Relaxed structures: Fm-3m CaF2(110) on P2/c GdTaO4(010)

4 cells of CaF2(110) on 3 of GdTaO4(010), with [1-10] along [10-1]; the film is strained by +2.4% and −4.3% in the plane and +0.7% along its normal. The learned potential PET-MAD placed the film on the substrate, for up to three pairs of terminations. DFT then relaxed up to 6 Å on each side of the interface, with the rest of the substrate held and the rest of the film rigid, and the same atoms of each slab alone.

The interface (40 Ca, 80 F, 24 Gd, 96 O and 24 Ta atoms), relaxed in r2SCAN+rVV10:
264
Lattice="5.7599 5.2896 0 -9.663 5.2896 0 0 0 53.76" pbc="T T F"
O -1.125 2.881 6.642
O -8.229 5.063 6.641
O -3.088 5.063 6.641
O 2.053 5.063 6.641
O -5.646 8.17 6.642
O -0.506 8.17 6.642
Gd 0.153 1.325 7.598
Gd -4.369 6.614 7.598
Gd 0.772 6.614 7.598
Ta -7.25 3.969 7.747
Ta -2.109 3.969 7.747
Ta 3.032 3.969 7.747
O -3.481 2.725 8.485
O 1.66 2.725 8.485
O -5.875 5.21 8.488
O -0.734 5.21 8.488
O 4.407 5.21 8.488
O -2.862 8.015 8.485
O -1.086 2.581 9.294
O -8.27 5.353 9.293
O -3.129 5.353 9.293
O 2.012 5.353 9.293
O -5.608 7.87 9.294
O -0.467 7.87 9.294
Ta -2.416 1.322 9.981
Ta -6.938 6.612 9.981
Ta -1.797 6.612 9.981
Gd -4.677 3.968 10.332
Gd 0.464 3.968 10.332
Gd -4.058 9.258 10.332
O -3.6 2.136 11.163
O 1.541 2.136 11.163
O -5.756 5.798 11.165
O -0.615 5.798 11.165
O 4.526 5.798 11.165
O -2.981 7.426 11.163
O -0.925 3.185 12.056
O -8.429 4.75 12.056
O -3.288 4.75 12.056
O 1.853 4.75 12.056
O -5.447 8.474 12.056
O -0.306 8.474 12.056
Gd 0.155 1.322 12.882
Gd -4.367 6.612 12.882
Gd 0.774 6.612 12.882
Ta -7.247 3.967 13.276
Ta -2.106 3.967 13.276
Ta 3.035 3.967 13.276
O -3.44 2.689 13.993
O 1.701 2.689 13.993
O -5.913 5.245 13.993
O -0.772 5.245 13.993
O 4.369 5.245 13.993
O -2.821 7.979 13.993
O -1.082 2.6 14.667
O -8.272 5.334 14.667
O -3.131 5.334 14.667
O 2.01 5.334 14.667
O -5.604 7.89 14.667
O -0.463 7.89 14.667
Ta -2.416 1.322 15.385
Ta -6.938 6.612 15.385
Ta -1.797 6.612 15.385
Gd -4.677 3.967 15.778
Gd 0.464 3.967 15.778
Gd -4.058 9.257 15.778
O -3.597 2.105 16.605
O 1.544 2.105 16.605
O -5.756 5.829 16.605
O -0.615 5.829 16.605
O 4.526 5.829 16.605
O -2.978 7.394 16.605
O -0.925 3.185 17.518
O -8.429 4.75 17.518
O -3.288 4.75 17.518
O 1.853 4.75 17.518
O -5.447 8.474 17.518
O -0.306 8.474 17.518
Gd 0.155 1.322 18.344
Gd -4.367 6.612 18.344
Gd 0.774 6.612 18.344
Ta -7.247 3.967 18.737
Ta -2.106 3.967 18.737
Ta 3.035 3.967 18.737
O -3.44 2.689 19.455
O 1.701 2.689 19.455
O -5.913 5.245 19.455
O -0.772 5.245 19.455
O 4.369 5.245 19.455
O -2.821 7.979 19.455
O -1.082 2.6 20.129
O -8.272 5.334 20.129
O -3.131 5.334 20.129
O 2.01 5.334 20.129
O -5.604 7.89 20.129
O -0.463 7.89 20.129
Ta -2.416 1.322 20.846
Ta -6.938 6.612 20.846
Ta -1.797 6.612 20.846
Gd -4.677 3.967 21.24
Gd 0.464 3.967 21.24
Gd -4.058 9.257 21.24
O -3.597 2.105 22.066
O 1.544 2.105 22.066
O -5.756 5.829 22.066
O -0.615 5.829 22.066
O 4.526 5.829 22.066
O -2.978 7.394 22.066
O -0.952 3.155 22.981
O -8.433 4.759 23.003
O -3.284 4.76 22.993
O 1.869 4.774 23.008
O -5.456 8.456 22.965
O -0.328 8.46 22.977
Gd 0.145 1.32 23.825
Gd -4.371 6.602 23.81
Gd 0.788 6.62 23.816
Ta -2.117 3.952 24.194
Ta 3.069 3.974 24.186
Ta -1.502 9.239 24.192
O -3.412 2.675 24.9
O 1.701 2.718 24.875
O -5.94 5.23 24.881
O -0.749 5.198 24.87
O 4.355 5.242 24.895
O -2.807 7.949 24.9
O -1.018 2.563 25.637
O -0.4 7.83 25.592
O -5.573 7.863 25.58
O -8.301 5.312 25.701
O -3.156 5.348 25.667
O 1.995 5.381 25.745
Ta -6.947 6.616 26.33
Ta -1.759 6.584 26.334
Ta -2.375 1.348 26.422
Gd 0.475 3.954 26.585
Gd -4.775 3.97 26.666
Gd -4.064 9.11 26.707
O 1.734 2.378 27.535
O -0.793 5.516 27.537
O -5.887 5.771 27.517
O -3.232 2.496 27.583
O 4.441 5.644 27.56
O -2.569 7.622 27.573
F -5.673 3.321 28.549
F -4.908 8.41 28.61
F -8.141 5.031 29.74
Ca -1.277 5.963 29.746
Ca 2.123 2.053 29.766
F -1.709 3.783 29.849
Ca 4.94 4.983 29.835
F -3.56 5.614 29.793
F -0.063 1.795 29.904
Ca -3.878 3.269 29.857
F 2.76 4.257 29.942
F 0.883 6.528 30.053
Ca -7.301 4.127 31.619
F -5.029 4.274 31.627
F -6.532 6.422 31.573
Ca -4.282 6.647 31.641
F -1.984 7.163 31.553
F -3.907 8.942 31.596
Ca -0.926 2.772 31.747
Ca 1.874 5.36 31.711
F -3.192 2.389 31.797
F 1.343 3.057 31.777
F -0.426 5.03 31.776
F 4.186 5.767 31.791
F -8.074 5.07 33.531
F -3.509 5.699 33.537
Ca 2.194 2.081 33.622
Ca -4.119 3.378 33.618
F 2.76 4.361 33.65
Ca 5.035 4.705 33.615
Ca -1.21 6.058 33.622
F 1.062 6.393 33.648
F -5.173 7.676 33.611
F -0.679 8.357 33.61
F -0.102 1.717 33.665
F -1.82 3.76 33.68
F -3.259 2.387 35.541
Ca -0.961 2.728 35.541
F 1.337 3.071 35.54
Ca -7.233 4.051 35.541
F -4.935 4.393 35.54
F -0.379 5.031 35.541
Ca 1.919 5.373 35.541
F 4.217 5.715 35.54
F -6.65 6.354 35.541
Ca -4.353 6.695 35.541
F -2.055 7.038 35.54
F -3.77 8.999 35.541
F -0.123 1.725 37.472
Ca 2.174 2.067 37.472
Ca -4.097 3.389 37.472
F -1.799 3.732 37.471
F 2.757 4.37 37.472
Ca 5.054 4.712 37.472
F -8.071 5.054 37.471
F -3.514 5.693 37.472
Ca -1.217 6.034 37.472
F 1.081 6.377 37.471
F -5.191 7.699 37.471
F -0.635 8.337 37.472
F -3.259 2.387 39.404
Ca -0.961 2.728 39.404
F 1.337 3.071 39.403
Ca -7.233 4.051 39.404
F -4.935 4.393 39.403
F -0.379 5.031 39.404
Ca 1.919 5.373 39.404
F 4.217 5.715 39.403
F -6.65 6.354 39.404
Ca -4.353 6.695 39.404
F -2.055 7.038 39.403
F -3.77 8.999 39.404
F -0.123 1.725 41.335
Ca 2.174 2.067 41.335
Ca -4.097 3.389 41.335
F -1.799 3.732 41.334
F 2.757 4.37 41.335
Ca 5.054 4.712 41.335
F -8.071 5.054 41.334
F -3.514 5.693 41.335
Ca -1.217 6.034 41.335
F 1.081 6.377 41.334
F -5.191 7.699 41.334
F -0.635 8.337 41.335
Ca -0.959 2.728 43.248
Ca -7.231 4.05 43.248
Ca 1.921 5.373 43.248
Ca -4.351 6.695 43.248
F -3.257 2.386 43.276
F 1.34 3.068 43.277
F -4.931 4.39 43.277
F -0.377 5.031 43.276
F 4.22 5.713 43.277
F -6.648 6.353 43.276
F -2.051 7.035 43.277
F -3.768 8.998 43.276
F -0.114 1.721 45.176
F -1.803 3.734 45.178
F 2.766 4.366 45.176
F -8.074 5.056 45.178
F -3.506 5.689 45.176
F 1.077 6.379 45.178
F -5.195 7.701 45.178
F -0.625 8.333 45.176
Ca 2.177 2.065 45.263
Ca -4.094 3.387 45.263
Ca 5.057 4.709 45.263
Ca -1.214 6.032 45.263
Ca -0.955 2.726 46.977
Ca -7.227 4.049 46.977
Ca 1.925 5.371 46.977
Ca -4.347 6.694 46.977
F -3.23 2.339 47.14
F 1.322 3.112 47.142
F -4.949 4.435 47.142
F -0.35 4.984 47.14
F 4.202 5.757 47.142
F -6.621 6.306 47.14
F -2.069 7.08 47.142
F -3.741 8.951 47.14

The strained slab of Fm-3m CaF2(110) alone (40 Ca and 80 F atoms), relaxed in r2SCAN+rVV10:
120
Lattice="5.7599 5.2896 0 -9.663 5.2896 0 0 0 30.72" pbc="T T F"
F -0.116 1.688 6.682
F -1.833 3.78 6.681
F 2.765 4.334 6.682
F -8.104 5.102 6.681
F -3.506 5.656 6.682
F 1.047 6.423 6.681
F -5.224 7.746 6.681
F -0.627 8.302 6.682
Ca 2.162 2.073 6.827
Ca -4.11 3.395 6.827
Ca 5.042 4.719 6.827
Ca -1.23 6.04 6.827
Ca -0.976 2.735 8.549
Ca -7.247 4.057 8.549
Ca 1.905 5.379 8.549
Ca -4.367 6.702 8.549
F -3.267 2.391 8.633
F 1.316 3.079 8.632
F -4.955 4.402 8.632
F -0.386 5.036 8.633
F 4.196 5.724 8.632
F -6.658 6.359 8.633
F -2.075 7.046 8.632
F -3.778 9.003 8.633
F -0.139 1.732 10.531
F -1.814 3.739 10.53
F 2.741 4.377 10.531
F -8.086 5.062 10.531
F -3.53 5.699 10.531
F 1.066 6.384 10.531
F -5.206 7.707 10.53
F -0.65 8.344 10.531
Ca 2.159 2.075 10.559
Ca -4.112 3.397 10.559
Ca 5.039 4.719 10.559
Ca -1.232 6.042 10.559
F -3.275 2.395 12.464
Ca -0.978 2.736 12.464
F 1.32 3.079 12.463
Ca -7.25 4.059 12.464
F -4.952 4.401 12.463
F -0.396 5.04 12.464
Ca 1.902 5.381 12.464
F 4.2 5.724 12.463
F -6.667 6.362 12.464
Ca -4.37 6.704 12.464
F -2.072 7.046 12.463
F -3.787 9.007 12.464
F -0.14 1.734 14.395
Ca 2.158 2.075 14.396
Ca -4.114 3.397 14.396
F -1.816 3.74 14.394
F 2.74 4.378 14.395
Ca 5.038 4.72 14.396
F -8.087 5.062 14.394
F -3.531 5.701 14.395
Ca -1.234 6.042 14.396
F 1.064 6.385 14.394
F -5.207 7.707 14.394
F -0.651 8.345 14.395
F -3.275 2.395 16.327
Ca -0.978 2.736 16.327
F 1.32 3.079 16.326
Ca -7.25 4.059 16.327
F -4.952 4.401 16.326
F -0.396 5.04 16.327
Ca 1.902 5.381 16.327
F 4.2 5.724 16.326
F -6.667 6.362 16.327
Ca -4.37 6.704 16.327
F -2.072 7.046 16.326
F -3.787 9.007 16.327
F -0.14 1.734 18.258
Ca 2.158 2.075 18.259
Ca -4.114 3.397 18.259
F -1.816 3.74 18.257
F 2.74 4.378 18.258
Ca 5.038 4.72 18.259
F -8.087 5.062 18.257
F -3.531 5.701 18.258
Ca -1.234 6.042 18.259
F 1.064 6.385 18.257
F -5.207 7.707 18.257
F -0.651 8.345 18.258
F -3.273 2.394 20.2
Ca -0.976 2.736 20.171
F 1.323 3.076 20.2
Ca -7.247 4.058 20.171
F -4.948 4.399 20.2
F -0.393 5.039 20.2
Ca 1.904 5.381 20.171
F 4.203 5.721 20.2
F -6.665 6.361 20.2
Ca -4.368 6.703 20.171
F -2.068 7.043 20.2
F -3.785 9.006 20.2
F -0.131 1.729 22.099
F -1.82 3.742 22.101
F 2.749 4.374 22.099
F -8.091 5.064 22.101
F -3.522 5.697 22.099
F 1.06 6.387 22.101
F -5.211 7.709 22.101
F -0.642 8.341 22.099
Ca 2.16 2.073 22.187
Ca -4.111 3.395 22.187
Ca 5.04 4.718 22.187
Ca -1.231 6.04 22.187
Ca -0.972 2.734 23.9
Ca -7.244 4.057 23.9
Ca 1.908 5.379 23.9
Ca -4.364 6.702 23.9
F -3.246 2.347 24.063
F 1.306 3.12 24.065
F -4.966 4.443 24.065
F -0.366 4.992 24.063
F 4.186 5.765 24.065
F -6.638 6.314 24.063
F -2.086 7.088 24.065
F -3.758 8.959 24.063
